Relaxed structures from a DFT study of an adlayer of CH3C on Hf/N-terminated HfN(100)

They can include metastable forms and reference structures, such as a clean host or a free molecule. Learned potentials proposed many of the starting structures, and made any amorphous part.

A slab (C16H24Hf40N40), relaxed in rev-vdW-DF2 with the first 40 atoms held:
120
Lattice="10.1277 0 0 0 10.1277 0 0 0 22.5" pbc="T T F"
N 0.01 0 6
Hf 5.074 0 6
N 3.048 1.013 6
Hf 8.112 1.013 6
Hf 1.023 2.026 6
N 6.087 2.026 6
Hf 4.061 3.038 6
N 9.125 3.038 6
N 2.035 4.051 6
Hf 7.099 4.051 6
Hf 0.01 5.064 6
N 5.074 5.064 6
Hf 3.048 6.077 6
N 8.112 6.077 6
N 1.023 7.089 6
Hf 6.087 7.089 6
N 4.061 8.102 6
Hf 9.125 8.102 6
Hf 2.035 9.115 6
N 7.099 9.115 6
Hf 0.01 0 8.265
N 5.074 0 8.265
Hf 3.048 1.013 8.265
N 8.112 1.013 8.265
N 1.023 2.026 8.265
Hf 6.087 2.026 8.265
N 4.061 3.038 8.265
Hf 9.125 3.038 8.265
Hf 2.035 4.051 8.265
N 7.099 4.051 8.265
N 0.01 5.064 8.265
Hf 5.074 5.064 8.265
N 3.048 6.077 8.265
Hf 8.112 6.077 8.265
Hf 1.023 7.089 8.265
N 6.087 7.089 8.265
Hf 4.061 8.102 8.265
N 9.125 8.102 8.265
N 2.035 9.115 8.265
Hf 7.099 9.115 8.265
Hf 0.016 5.054 10.424
Hf 5.082 0.015 10.453
Hf 8.139 0.997 10.502
Hf 1.011 2.013 10.51
Hf 4.08 3.063 10.487
Hf 7.121 4.081 10.533
Hf 3.067 6.086 10.508
Hf 9.129 8.085 10.512
Hf 2.047 9.117 10.512
N 3.048 1.019 10.61
N 6.094 2.047 10.579
N 9.119 3.029 10.587
N 2.044 4.044 10.564
N 5.086 5.072 10.649
N 8.109 6.085 10.611
N 1.036 7.087 10.596
Hf 6.082 7.098 10.551
N 4.067 8.115 10.61
N 7.101 9.113 10.617
N 0.007 10.11 10.652
N 0.022 5.026 12.561
N 5.1 0.151 12.67
N 8.066 1.076 12.711
N 3.974 3.045 12.704
N 7.034 4.129 12.738
N 9 8.085 12.745
Hf 3.063 1.065 12.838
N 0.934 1.844 12.756
Hf 6.091 2.058 12.767
Hf 1.935 4.043 12.831
Hf 8.264 6.006 12.836
N 3.157 6.258 12.761
Hf 1.049 6.915 12.833
N 6.149 7 12.847
N 1.973 9.002 12.767
Hf 6.999 9.162 12.836
Hf 9.202 3.084 12.856
Hf 4.948 5.045 12.91
Hf 4.09 8.326 12.861
Hf 0.005 9.96 12.917
C 8.332 0.445 14.044
C 4.671 3.103 14.045
C 2.672 5.635 14.045
C 1.012 2.579 14.08
C 7.733 4.12 14.085
C 5.737 7.724 14.128
C 9.598 7.676 14.065
C 2.468 9.558 14.091
H 6.601 1.312 15.165
C 7.676 1.033 15.28
C 3.957 2.707 15.32
H 0.073 1.105 15.422
H 3.633 1.642 15.373
C 0.791 1.944 15.432
C 7.018 4.238 15.413
H 6.095 4.839 15.405
C 3.191 6.011 15.411
H 1.693 7.988 15.434
C 9.145 8.16 15.425
H 3.587 7.03 15.481
C 6.169 7.299 15.511
H 8.112 8.51 15.457
C 2.134 8.995 15.455
H 3.077 3.324 15.562
H 7.145 6.798 15.553
H 8.187 1.922 15.686
H 3.989 5.328 15.765
H 9.751 8.989 15.826
H 1.709 1.581 15.918
H 6.734 3.279 15.87
H 5.46 6.639 16.033
H 1.432 9.63 16.022
H 7.676 0.274 16.079
H 0.371 2.719 16.097
H 4.682 2.811 16.146
H 7.705 4.732 16.121
H 2.373 5.91 16.144
H 9.252 7.33 16.146
H 6.239 8.202 16.143
H 3.049 8.951 16.069

A slab (C16H24Hf40N40), relaxed in rev-vdW-DF2 with the first 40 atoms held:
120
Lattice="10.1277 0 0 0 10.1277 0 0 0 22.5" pbc="T T F"
N 0.01 0 6
Hf 5.074 0 6
N 3.048 1.013 6
Hf 8.112 1.013 6
Hf 1.023 2.026 6
N 6.087 2.026 6
Hf 4.061 3.038 6
N 9.125 3.038 6
N 2.035 4.051 6
Hf 7.099 4.051 6
Hf 0.01 5.064 6
N 5.074 5.064 6
Hf 3.048 6.077 6
N 8.112 6.077 6
N 1.023 7.089 6
Hf 6.087 7.089 6
N 4.061 8.102 6
Hf 9.125 8.102 6
Hf 2.035 9.115 6
N 7.099 9.115 6
Hf 0.01 0 8.265
N 5.074 0 8.265
Hf 3.048 1.013 8.265
N 8.112 1.013 8.265
N 1.023 2.026 8.265
Hf 6.087 2.026 8.265
N 4.061 3.038 8.265
Hf 9.125 3.038 8.265
Hf 2.035 4.051 8.265
N 7.099 4.051 8.265
N 0.01 5.064 8.265
Hf 5.074 5.064 8.265
N 3.048 6.077 8.265
Hf 8.112 6.077 8.265
Hf 1.023 7.089 8.265
N 6.087 7.089 8.265
Hf 4.061 8.102 8.265
N 9.125 8.102 8.265
N 2.035 9.115 8.265
Hf 7.099 9.115 8.265
Hf 4.053 3.037 10.418
Hf 5.064 0.014 10.531
Hf 8.105 1.022 10.505
Hf 1.039 2.035 10.514
Hf 7.076 4.042 10.522
Hf 10.119 5.038 10.503
Hf 3.061 6.062 10.517
Hf 6.07 7.109 10.517
Hf 9.124 8.097 10.472
Hf 2.063 9.095 10.505
N 0.011 0.001 10.6
N 3.037 1.009 10.572
N 6.085 2.022 10.579
N 2.024 4.056 10.568
N 5.076 5.074 10.581
N 8.115 6.076 10.608
N 1.022 7.088 10.598
N 7.099 9.116 10.626
N 9.117 3.033 10.664
N 4.064 8.101 10.655
N 4.019 3.063 12.533
N 7.145 4.04 12.722
N 0.084 5.086 12.704
N 3.097 6.155 12.745
N 6.142 7.031 12.737
N 2.011 9.209 12.727
N 5.059 10.091 12.747
N 7.928 1.116 12.8
N 0.941 2.019 12.758
Hf 5.923 2.119 12.839
Hf 4.993 4.981 12.848
Hf 8.147 6.07 12.793
Hf 1.042 7.108 12.792
N 9.15 8.022 12.771
Hf 7.196 9.137 12.843
Hf 10.12 10.072 12.783
Hf 3.074 1.12 12.853
Hf 9.117 2.99 12.918
Hf 2.102 3.997 12.866
Hf 4.08 8.133 12.971
C 9.577 4.847 14.041
C 4.908 0.677 14.108
C 8.593 0.683 14.067
C 1.664 2.186 14.133
C 6.459 3.963 14.091
C 3.115 5.437 14.109
C 5.972 7.718 14.083
C 2.185 8.531 14.071
H 0.35 6.545 15.182
H 0.502 9.426 15.242
C 0.073 5.466 15.277
H 7.629 6.784 15.255
C 6.547 7.055 15.319
C 1.587 9.173 15.308
C 7.953 0.732 15.436
H 6.974 1.23 15.445
C 7.165 3.834 15.426
C 4.808 0.002 15.461
C 0.943 2.229 15.461
H 0.112 2.957 15.516
H 8.041 3.167 15.455
C 3.3 6.098 15.458
H 4.047 6.909 15.494
H 4.053 9.33 15.538
H 0.974 4.948 15.644
H 6.015 6.148 15.646
H 2.107 10.083 15.644
H 0.546 1.271 15.822
H 5.745 9.706 15.846
H 7.809 9.843 15.848
H 7.5 4.782 15.872
H 2.38 6.507 15.905
H 6.425 3.401 16.121
H 3.649 5.3 16.136
H 9.458 5.448 16.093
H 1.647 8.442 16.132
H 4.509 0.802 16.162
H 8.604 1.248 16.162
H 1.698 2.559 16.196
H 6.498 7.778 16.151

A slab (C18H27Hf40N40), relaxed in rev-vdW-DF2 with the first 40 atoms held:
125
Lattice="10.1277 0 0 0 10.1277 0 0 0 22.5" pbc="T T F"
N 0.01 0 6
Hf 5.074 0 6
N 3.048 1.013 6
Hf 8.112 1.013 6
Hf 1.023 2.026 6
N 6.087 2.026 6
Hf 4.061 3.038 6
N 9.125 3.038 6
N 2.035 4.051 6
Hf 7.099 4.051 6
Hf 0.01 5.064 6
N 5.074 5.064 6
Hf 3.048 6.077 6
N 8.112 6.077 6
N 1.023 7.089 6
Hf 6.087 7.089 6
N 4.061 8.102 6
Hf 9.125 8.102 6
Hf 2.035 9.115 6
N 7.099 9.115 6
Hf 0.01 0 8.265
N 5.074 0 8.265
Hf 3.048 1.013 8.265
N 8.112 1.013 8.265
N 1.023 2.026 8.265
Hf 6.087 2.026 8.265
N 4.061 3.038 8.265
Hf 9.125 3.038 8.265
Hf 2.035 4.051 8.265
N 7.099 4.051 8.265
N 0.01 5.064 8.265
Hf 5.074 5.064 8.265
N 3.048 6.077 8.265
Hf 8.112 6.077 8.265
Hf 1.023 7.089 8.265
N 6.087 7.089 8.265
Hf 4.061 8.102 8.265
N 9.125 8.102 8.265
N 2.035 9.115 8.265
Hf 7.099 9.115 8.265
Hf 4.037 3.046 10.419
N 3.041 1.006 10.549
Hf 8.104 0.978 10.501
Hf 1.004 2.024 10.485
Hf 7.062 4.041 10.497
Hf 0.002 5.04 10.492
Hf 3.055 6.067 10.527
Hf 6.082 7.091 10.539
Hf 9.129 8.092 10.502
Hf 2.035 9.102 10.482
Hf 5.087 10.114 10.498
N 6.079 2.017 10.581
N 9.097 3.028 10.631
N 2.022 4.06 10.586
N 5.065 5.071 10.605
N 8.111 6.066 10.621
N 1.036 7.087 10.63
N 4.069 8.094 10.635
N 7.11 9.098 10.644
N 0.009 10.127 10.636
N 4.016 3.079 12.551
N 0.867 2.117 12.71
N 7.076 4.129 12.733
N 0.101 5.103 12.709
N 9.259 8.234 12.72
N 2.127 9.252 12.74
N 5.223 10.08 12.704
N 7.924 1.006 12.761
Hf 3.097 1.132 12.79
Hf 5.909 2.049 12.807
Hf 8.196 5.996 12.831
N 3.096 6.191 12.769
N 6.134 6.989 12.763
Hf 0.165 0.056 12.899
Hf 8.953 2.947 12.88
Hf 2.04 3.971 12.866
Hf 4.981 4.967 12.872
Hf 1.023 7.085 12.878
Hf 4.042 8.23 12.898
Hf 7.21 9.013 12.915
C 4.671 0.406 14.025
C 1.562 1.906 14.03
C 9.768 4.582 14.013
C 8.893 7.612 14.023
C 8.644 0.815 14.07
C 6.575 3.655 14.084
C 3.032 5.438 14.097
C 5.77 7.621 14.073
C 1.83 8.637 14.09
H 0.536 6.221 15.178
C 0.153 5.195 15.293
H 9.644 9.216 15.322
H 2.623 0.101 15.378
C 8.019 1.093 15.419
H 7.051 1.606 15.361
C 0.975 2.088 15.41
C 7.188 4.092 15.399
H 7.563 5.119 15.427
C 3.16 6.107 15.442
H 3.822 6.982 15.438
C 6.116 6.973 15.385
C 9.152 8.241 15.375
C 2.142 9.247 15.437
H 6.2 9.711 15.395
C 5.183 10.117 15.385
H 0.135 2.789 15.45
H 5.634 5.997 15.552
H 7.192 6.836 15.552
H 8.026 3.472 15.745
H 0.967 4.623 15.765
H 0.634 1.148 15.871
H 2.213 6.447 15.89
H 8.212 8.402 15.93
H 4.558 9.347 15.86
H 7.886 0.186 16.028
H 8.679 1.728 16.028
H 9.472 5.271 16.04
H 9.767 7.6 16.028
H 2.793 8.588 16.032
H 5.163 0.863 16.058
H 1.774 2.477 16.067
H 3.583 5.37 16.147
H 1.234 9.361 16.051
H 6.404 4.016 16.173
H 5.759 7.622 16.202

A slab (C18H27Hf40N40), relaxed in rev-vdW-DF2 with the first 40 atoms held:
125
Lattice="10.1277 0 0 0 10.1277 0 0 0 22.5" pbc="T T F"
N 0.01 0 6
Hf 5.074 0 6
N 3.048 1.013 6
Hf 8.112 1.013 6
Hf 1.023 2.026 6
N 6.087 2.026 6
Hf 4.061 3.038 6
N 9.125 3.038 6
N 2.035 4.051 6
Hf 7.099 4.051 6
Hf 0.01 5.064 6
N 5.074 5.064 6
Hf 3.048 6.077 6
N 8.112 6.077 6
N 1.023 7.089 6
Hf 6.087 7.089 6
N 4.061 8.102 6
Hf 9.125 8.102 6
Hf 2.035 9.115 6
N 7.099 9.115 6
Hf 0.01 0 8.265
N 5.074 0 8.265
Hf 3.048 1.013 8.265
N 8.112 1.013 8.265
N 1.023 2.026 8.265
Hf 6.087 2.026 8.265
N 4.061 3.038 8.265
Hf 9.125 3.038 8.265
Hf 2.035 4.051 8.265
N 7.099 4.051 8.265
N 0.01 5.064 8.265
Hf 5.074 5.064 8.265
N 3.048 6.077 8.265
Hf 8.112 6.077 8.265
Hf 1.023 7.089 8.265
N 6.087 7.089 8.265
Hf 4.061 8.102 8.265
N 9.125 8.102 8.265
N 2.035 9.115 8.265
Hf 7.099 9.115 8.265
Hf 5.063 0.003 10.515
Hf 8.118 1.027 10.465
Hf 1.014 2.023 10.484
Hf 4.05 3.048 10.488
Hf 7.092 4.061 10.516
Hf 10.108 5.035 10.468
Hf 3.065 6.103 10.518
Hf 6.056 7.097 10.512
Hf 9.102 8.086 10.456
Hf 2.05 9.12 10.5
N 3.06 1.022 10.621
N 6.1 2.02 10.635
N 9.121 3.03 10.632
N 2.022 4.063 10.614
N 5.065 5.071 10.612
N 8.083 6.07 10.604
N 1.01 7.1 10.59
N 4.057 8.114 10.631
N 7.092 9.107 10.595
N 0.021 10.12 10.596
N 8.284 0.927 12.635
N 9.929 5.103 12.606
N 1.069 2.177 12.688
N 4.214 2.968 12.719
N 7.232 3.946 12.708
N 5.987 7.049 12.734
N 9.108 8.072 12.677
N 2.121 9.19 12.72
N 5.192 10.107 12.741
N 2.979 6.147 12.754
Hf 0.898 7.044 12.778
Hf 7.201 9.126 12.787
Hf 0.094 9.988 12.835
Hf 3.005 1.151 12.896
Hf 6.141 1.998 12.875
Hf 9.197 2.944 12.929
Hf 1.974 4.171 12.873
Hf 4.977 5.01 12.918
Hf 7.97 6.119 12.855
Hf 4.044 8.167 12.97
C 7.778 1.149 14.017
C 0.816 1.531 14.012
C 3.532 3.263 14.004
C 6.728 4.375 14.048
C 0.27 4.92 14.004
C 6.483 7.554 14.047
C 1.647 8.627 14.019
C 4.533 0.188 14.072
C 3.652 6.307 14.12
C 8.368 0.296 15.143
C 9.749 5.812 15.075
H 8.631 5.872 15.073
H 10.101 6.866 15.134
H 9.476 0.292 15.186
H 8.044 9.358 15.176
H 5.167 2.521 15.278
C 4.203 3.035 15.34
H 8.459 3.729 15.302
C 7.36 3.878 15.343
C 5.218 0.011 15.411
H 2.369 0.064 15.396
C 0.886 2.214 15.377
H 1.513 3.113 15.419
C 2.909 6.047 15.405
C 6.111 7.056 15.432
C 2.011 9.156 15.39
H 5.998 9.377 15.416
H 2.567 5.005 15.535
H 5.855 5.992 15.474
H 2.031 6.69 15.556
H 6.959 2.924 15.724
H 5.678 0.923 15.827
H 10.021 2.506 15.772
H 4.407 3.983 15.869
H 5.273 7.601 15.895
H 2.784 8.55 15.893
H 3.572 2.417 16.003
H 1.118 9.112 16.042
H 8.038 0.711 16.11
H 1.29 1.499 16.114
H 7.177 4.624 16.134
H 9.979 5.383 16.066
H 6.982 7.225 16.094
H 3.601 6.253 16.24
H 4.457 9.837 16.151

A slab (C18H27Hf40N40), relaxed in rev-vdW-DF2 with the first 40 atoms held:
125
Lattice="10.1277 0 0 0 10.1277 0 0 0 22.5" pbc="T T F"
N 0.01 0 6
Hf 5.074 0 6
N 3.048 1.013 6
Hf 8.112 1.013 6
Hf 1.023 2.026 6
N 6.087 2.026 6
Hf 4.061 3.038 6
N 9.125 3.038 6
N 2.035 4.051 6
Hf 7.099 4.051 6
Hf 0.01 5.064 6
N 5.074 5.064 6
Hf 3.048 6.077 6
N 8.112 6.077 6
N 1.023 7.089 6
Hf 6.087 7.089 6
N 4.061 8.102 6
Hf 9.125 8.102 6
Hf 2.035 9.115 6
N 7.099 9.115 6
Hf 0.01 0 8.265
N 5.074 0 8.265
Hf 3.048 1.013 8.265
N 8.112 1.013 8.265
N 1.023 2.026 8.265
Hf 6.087 2.026 8.265
N 4.061 3.038 8.265
Hf 9.125 3.038 8.265
Hf 2.035 4.051 8.265
N 7.099 4.051 8.265
N 0.01 5.064 8.265
Hf 5.074 5.064 8.265
N 3.048 6.077 8.265
Hf 8.112 6.077 8.265
Hf 1.023 7.089 8.265
N 6.087 7.089 8.265
Hf 4.061 8.102 8.265
N 9.125 8.102 8.265
N 2.035 9.115 8.265
Hf 7.099 9.115 8.265
Hf 5.063 0.003 10.516
Hf 8.118 1.027 10.467
Hf 1.014 2.022 10.484
Hf 4.051 3.048 10.487
Hf 7.092 4.061 10.517
Hf 10.108 5.035 10.467
Hf 3.066 6.103 10.518
Hf 6.055 7.097 10.511
Hf 9.103 8.086 10.456
Hf 2.051 9.121 10.5
N 3.06 1.022 10.62
N 6.101 2.02 10.636
N 9.121 3.03 10.632
N 2.023 4.063 10.614
N 5.065 5.072 10.612
N 8.083 6.07 10.605
N 1.01 7.1 10.59
N 4.058 8.114 10.631
N 7.093 9.107 10.595
N 0.021 10.12 10.595
N 8.286 0.927 12.638
N 9.931 5.105 12.603
N 1.068 2.176 12.687
N 4.215 2.968 12.719
N 7.23 3.947 12.708
N 5.989 7.047 12.734
N 9.109 8.074 12.677
N 2.123 9.19 12.721
N 5.192 10.106 12.739
N 2.978 6.147 12.755
Hf 0.898 7.045 12.777
Hf 7.202 9.126 12.788
Hf 0.095 9.988 12.836
Hf 3.006 1.152 12.895
Hf 6.14 1.996 12.875
Hf 9.197 2.947 12.929
Hf 1.973 4.171 12.871
Hf 4.977 5.009 12.918
Hf 7.971 6.118 12.858
Hf 4.046 8.165 12.97
C 7.774 1.146 14.019
C 0.821 1.531 14.012
C 3.532 3.263 14.002
C 6.73 4.38 14.049
C 0.262 4.91 14.003
C 6.483 7.554 14.047
C 1.648 8.627 14.018
C 4.537 0.192 14.07
C 3.652 6.307 14.121
C 9.751 5.811 15.072
H 8.633 5.878 15.073
H 10.111 6.863 15.128
C 8.368 0.305 15.152
H 9.476 0.293 15.182
H 8.034 9.373 15.207
H 5.166 2.521 15.276
C 4.201 3.033 15.339
H 8.458 3.729 15.305
C 7.359 3.879 15.344
C 5.222 0.013 15.408
H 2.37 0.064 15.396
C 0.887 2.215 15.376
H 1.514 3.114 15.419
C 2.909 6.044 15.405
C 6.111 7.056 15.432
C 2.012 9.155 15.39
H 5.997 9.374 15.414
H 2.564 5.003 15.532
H 5.851 5.992 15.474
H 2.032 6.69 15.557
H 6.956 2.926 15.724
H 5.689 0.923 15.822
H 10.021 2.506 15.769
H 4.403 3.979 15.871
H 5.275 7.603 15.897
H 2.784 8.549 15.895
H 3.572 2.411 16
H 1.117 9.112 16.042
H 8.055 0.743 16.116
H 1.289 1.5 16.114
H 7.176 4.624 16.136
H 9.98 5.383 16.063
H 6.984 7.221 16.093
H 4.46 9.845 16.15
H 3.6 6.247 16.24

A slab (C18H27Hf40N40), relaxed in rev-vdW-DF2 with the first 40 atoms held:
125
Lattice="10.1277 0 0 0 10.1277 0 0 0 22.5" pbc="T T F"
N 0.01 0 6
Hf 5.074 0 6
N 3.048 1.013 6
Hf 8.112 1.013 6
Hf 1.023 2.026 6
N 6.087 2.026 6
Hf 4.061 3.038 6
N 9.125 3.038 6
N 2.035 4.051 6
Hf 7.099 4.051 6
Hf 0.01 5.064 6
N 5.074 5.064 6
Hf 3.048 6.077 6
N 8.112 6.077 6
N 1.023 7.089 6
Hf 6.087 7.089 6
N 4.061 8.102 6
Hf 9.125 8.102 6
Hf 2.035 9.115 6
N 7.099 9.115 6
Hf 0.01 0 8.265
N 5.074 0 8.265
Hf 3.048 1.013 8.265
N 8.112 1.013 8.265
N 1.023 2.026 8.265
Hf 6.087 2.026 8.265
N 4.061 3.038 8.265
Hf 9.125 3.038 8.265
Hf 2.035 4.051 8.265
N 7.099 4.051 8.265
N 0.01 5.064 8.265
Hf 5.074 5.064 8.265
N 3.048 6.077 8.265
Hf 8.112 6.077 8.265
Hf 1.023 7.089 8.265
N 6.087 7.089 8.265
Hf 4.061 8.102 8.265
N 9.125 8.102 8.265
N 2.035 9.115 8.265
Hf 7.099 9.115 8.265
Hf 6.104 7.089 10.428
Hf 8.079 1.04 10.513
Hf 1.018 2.053 10.508
Hf 4.077 3.029 10.506
Hf 7.114 4.038 10.519
Hf 0.041 5.059 10.53
Hf 3.075 6.065 10.494
Hf 9.113 8.085 10.484
Hf 2.039 9.096 10.483
Hf 5.063 10.116 10.497
N 10.119 0.008 10.6
N 3.039 1.021 10.615
N 6.074 2.017 10.628
N 9.123 3.032 10.626
N 2.056 4.064 10.635
N 5.094 5.056 10.578
N 8.129 6.069 10.584
N 1.027 7.083 10.61
N 4.058 8.101 10.6
N 7.104 9.116 10.572
N 6.106 7.087 12.561
N 1.033 2.254 12.727
N 4.181 3.142 12.727
N 7.062 3.928 12.737
N 10.121 5.031 12.718
N 3.069 6.145 12.714
N 1.912 9.143 12.675
N 4.863 10.121 12.721
N 8.064 0.948 12.763
Hf 2.866 0.983 12.848
Hf 5.244 5.152 12.804
Hf 1.088 7.105 12.828
Hf 10.064 10.112 12.758
Hf 5.98 1.858 12.919
Hf 9.077 3.017 12.905
Hf 2.193 4.133 12.922
Hf 8.106 6.157 12.868
Hf 4.157 8.058 12.871
N 9.246 8.098 12.869
Hf 7.071 9.008 12.862
C 0.783 1.513 13.979
C 3.789 2.526 14.032
C 2.412 8.722 14.017
C 5.485 9.774 14.04
C 7.837 1.626 14.096
C 7.22 4.631 14.07
C 0.617 5.342 14.062
C 3.661 5.805 14.052
C 8.39 7.963 14.191
H 0.711 9.514 15.204
C 1.139 2.079 15.334
H 1.448 3.131 15.289
H 9.669 3.836 15.279
H 4.697 4.056 15.306
C 10.028 4.884 15.312
C 1.716 9.08 15.317
H 3.934 0.468 15.377
H 9.177 0.53 15.428
C 8.132 0.885 15.366
C 4.106 3.142 15.379
C 7.012 4.034 15.446
C 3.21 6.263 15.421
C 4.867 10.02 15.398
H 7.487 0.009 15.53
H 6.49 3.072 15.463
H 2.122 6.332 15.547
H 9.15 5.478 15.588
C 8.951 7.867 15.583
H 3.642 7.227 15.738
H 9.889 7.298 15.659
H 1.977 1.548 15.813
H 3.2 3.423 15.94
H 4.657 9.072 15.927
H 2.282 9.801 15.931
H 5.566 0.453 16.043
H 0.294 2.011 16.039
H 4.639 2.433 16.035
H 7.955 3.859 15.986
H 1.598 8.194 15.954
H 6.441 4.747 16.064
H 9.111 8.828 16.096
H 7.993 1.57 16.221
H 0.605 4.92 16.162
H 3.578 5.524 16.152
H 8.193 7.33 16.179

A slab (C20H30Hf40N40), relaxed in rev-vdW-DF2 with the first 40 atoms held:
130
Lattice="10.1277 0 0 0 10.1277 0 0 0 22.5" pbc="T T F"
N 0.01 0 6
Hf 5.074 0 6
N 3.048 1.013 6
Hf 8.112 1.013 6
Hf 1.023 2.026 6
N 6.087 2.026 6
Hf 4.061 3.038 6
N 9.125 3.038 6
N 2.035 4.051 6
Hf 7.099 4.051 6
Hf 0.01 5.064 6
N 5.074 5.064 6
Hf 3.048 6.077 6
N 8.112 6.077 6
N 1.023 7.089 6
Hf 6.087 7.089 6
N 4.061 8.102 6
Hf 9.125 8.102 6
Hf 2.035 9.115 6
N 7.099 9.115 6
Hf 0.01 0 8.265
N 5.074 0 8.265
Hf 3.048 1.013 8.265
N 8.112 1.013 8.265
N 1.023 2.026 8.265
Hf 6.087 2.026 8.265
N 4.061 3.038 8.265
Hf 9.125 3.038 8.265
Hf 2.035 4.051 8.265
N 7.099 4.051 8.265
N 0.01 5.064 8.265
Hf 5.074 5.064 8.265
N 3.048 6.077 8.265
Hf 8.112 6.077 8.265
Hf 1.023 7.089 8.265
N 6.087 7.089 8.265
Hf 4.061 8.102 8.265
N 9.125 8.102 8.265
N 2.035 9.115 8.265
Hf 7.099 9.115 8.265
Hf 5.061 0.001 10.506
Hf 8.107 0.993 10.482
Hf 1.01 2.012 10.472
Hf 4.046 3.052 10.475
Hf 7.079 4.045 10.486
Hf 10.108 5.046 10.473
Hf 3.053 6.106 10.511
Hf 6.061 7.101 10.536
Hf 9.102 8.08 10.485
Hf 2.047 9.114 10.487
N 3.054 1.023 10.6
N 6.094 2.016 10.622
N 9.116 3.021 10.622
N 2.021 4.062 10.591
N 5.062 5.072 10.594
N 8.091 6.067 10.616
N 1.012 7.095 10.587
N 4.062 8.109 10.618
N 7.084 9.111 10.603
N 0.011 10.121 10.598
N 5.169 0.008 12.714
N 8.281 0.885 12.747
N 1.059 2.117 12.673
N 4.157 3.031 12.687
N 7.213 3.922 12.715
N -0.001 5.141 12.676
N 6.11 7.05 12.744
N 9.096 8.184 12.704
N 2.169 9.228 12.684
Hf 1.94 4.108 12.797
N 2.907 6.117 12.774
Hf 0.912 7.131 12.815
Hf 7.13 9.14 12.838
Hf 0.142 10.059 12.821
Hf 3.031 1.146 12.877
Hf 6.085 2.02 12.865
Hf 9.147 2.881 12.879
Hf 4.977 5.048 12.89
Hf 8.073 5.936 12.877
Hf 4.064 8.141 12.965
C 0.867 1.51 14.032
C 3.488 3.277 13.993
C 6.657 4.387 14.041
C 10.032 4.488 14.016
C 9.05 7.466 14.007
C 1.712 8.688 13.998
C 4.583 0.297 14.056
C 7.657 1.247 14.074
C 3.663 6.305 14.095
C 6.047 7.749 14.069
H 5.156 2.543 15.206
C 4.197 3.055 15.306
H 8.284 3.704 15.344
C 0.03 5.251 15.319
H 0.594 6.188 15.253
C 9.121 8.229 15.292
H 9.801 9.092 15.251
C 2.213 9.153 15.348
H 2.478 0.087 15.4
C 5.242 0.073 15.396
H 9.291 0.663 15.427
C 8.25 0.987 15.441
C 0.992 2.186 15.381
H 1.721 3.001 15.417
C 7.224 3.986 15.379
C 3.014 6.059 15.422
C 6.165 7.048 15.394
H 6.077 9.497 15.367
H 2.589 5.045 15.525
H 5.579 6.124 15.451
H 8.141 8.583 15.647
H 2.226 6.777 15.687
H 7.202 6.78 15.663
H 3.095 8.591 15.696
H 0.045 2.591 15.766
H 4.414 3.994 15.839
H 9.186 5.522 15.762
H 5.63 0.988 15.869
H 6.692 3.156 15.87
H 7.681 0.249 16.024
H 8.229 1.901 16.05
H 3.595 2.424 15.983
H 1.305 1.425 16.116
H 0.548 4.629 16.066
H 7.136 4.834 16.076
H 9.513 7.589 16.098
H 1.429 8.965 16.1
H 4.502 9.801 16.108
H 3.78 6.154 16.208
H 5.797 7.721 16.186
